Relaxed surfaces of Mg3Al2N4 (C2/c)

Miller indices refer to the conventional cell with roughly a = 10.0 Å, b = 7.3 Å, c = 5.5 Å, beta = 90.3°. A slab's termination, or an adsorbate's site, needn't be the most stable one. Unless it was free, the lattice is the bulk crystal's, which may come from another functional.

A (100) slab (8 Al, 12 Mg and 16 N atoms), relaxed in RPBE:
36
Lattice="5.532 0 0 0 7.3036 0 0 0 24.4669" pbc="T T F"
Mg 4.166 6.387 7.311
Mg 2.512 2.6 8.314
N 3.215 4.795 8.324
N 3.3 0.626 8.402
N 0.381 6.5 8.355
N 0.462 2.498 8.505
Mg 5.41 4.444 8.586
Al 5.141 0.887 8.883
Al 2.158 6.437 8.871
Al 3.331 4.573 10.259
Al 0.611 2.668 10.387
N 2.438 2.951 10.82
N 5.157 4.308 10.83
N 2.359 6.133 10.84
Mg 3.073 0.841 10.908
N 5.197 1.1 10.956
Mg 0.228 6.381 11.121
Mg 4.133 2.954 12.222
Mg 1.468 4.35 12.245
Mg 5.373 0.923 13.345
N 0.404 6.203 13.511
N 3.242 1.17 13.627
N 0.444 2.996 13.637
N 3.163 4.352 13.647
Mg 2.528 6.462 13.559
Al 4.99 4.636 14.08
Al 2.27 2.73 14.208
Al 3.443 0.867 15.596
Al 0.46 6.416 15.584
Mg 0.191 2.86 15.881
N 5.139 4.806 15.962
N 5.22 0.803 16.112
N 2.386 2.508 16.143
N 2.301 6.678 16.065
Mg 3.089 4.704 16.153
Mg 1.435 0.916 17.156

A (100) slab with H added as an adsorbate (8 Al, 1 H, 12 Mg and 16 N atoms, net moment 0.8 μB), relaxed in RPBE with the first 25 atoms held:
37
Lattice="5.532 0 0 0 7.3036 0 0 0 24.4669" pbc="T T F"
Mg 4.166 6.387 6.061
Mg 2.512 2.6 7.064
N 3.215 4.795 7.074
N 0.381 6.5 7.105
N 3.3 0.626 7.152
N 0.462 2.498 7.255
Mg 5.41 4.444 7.336
Al 5.141 0.887 7.633
Al 2.158 6.437 7.621
Al 3.331 4.573 9.009
Al 0.611 2.668 9.137
N 2.438 2.951 9.57
N 5.157 4.308 9.58
N 2.359 6.133 9.59
Mg 3.073 0.841 9.658
N 5.197 1.1 9.706
Mg 0.228 6.381 9.871
Mg 4.133 2.954 10.972
Mg 1.468 4.35 10.995
Mg 5.373 0.923 12.095
N 0.404 6.203 12.261
Mg 2.528 6.462 12.309
N 3.242 1.17 12.377
N 0.444 2.996 12.387
N 3.163 4.352 12.397
Al 4.993 4.624 12.796
Al 2.281 2.7 12.931
Al 0.513 6.525 14.239
Al 3.399 0.87 14.374
Mg 0.255 2.732 14.62
N 5.184 4.804 14.735
N 5.209 0.775 14.804
N 2.385 2.518 14.848
Mg 2.96 4.647 14.806
N 2.309 6.643 14.754
H 5.183 4.921 15.755
Mg 1.409 0.83 16.207

A (100) slab with H added as an adsorbate (8 Al, 1 H, 12 Mg and 16 N atoms, net moment 0.8 μB), relaxed in RPBE with the first 25 atoms held:
37
Lattice="5.532 0 0 0 7.3036 0 0 0 24.4669" pbc="T T F"
Mg 4.166 6.387 6.061
Mg 2.512 2.6 7.064
N 3.215 4.795 7.074
N 0.381 6.5 7.105
N 3.3 0.626 7.152
N 0.462 2.498 7.255
Mg 5.41 4.444 7.336
Al 5.141 0.887 7.633
Al 2.158 6.437 7.621
Al 3.331 4.573 9.009
Al 0.611 2.668 9.137
N 2.438 2.951 9.57
N 5.157 4.308 9.58
N 2.359 6.133 9.59
Mg 3.073 0.841 9.658
N 5.197 1.1 9.706
Mg 0.228 6.381 9.871
Mg 4.133 2.954 10.972
Mg 1.468 4.35 10.995
Mg 5.373 0.923 12.095
N 0.404 6.203 12.261
Mg 2.528 6.462 12.309
N 3.242 1.17 12.377
N 0.444 2.996 12.387
N 3.163 4.352 12.397
Al 5.013 4.614 12.825
Al 2.28 2.739 12.916
Al 0.44 6.436 14.29
Al 3.404 0.804 14.355
Mg 0.194 2.807 14.708
N 5.158 4.786 14.702
N 5.188 0.784 14.828
Mg 3.138 4.89 14.815
N 2.248 6.693 14.774
N 2.361 2.456 14.89
H 2.833 2.809 15.733
Mg 1.279 0.677 16.25
